Relaxed crystal structures

YPtAl5 (P4/mmm), relaxed in r2SCAN:
{"group": "P4/mmm", "cell": {"a": 4.293, "c": 6.902}, "sites": [["Y", "1a", 0, 0, 0], ["Pt", "1b", 0, 0, 0.5], ["Al", "1c", 0.5, 0.5, 0], ["Al", "4i", 0, 0.5, 0.2999]]}
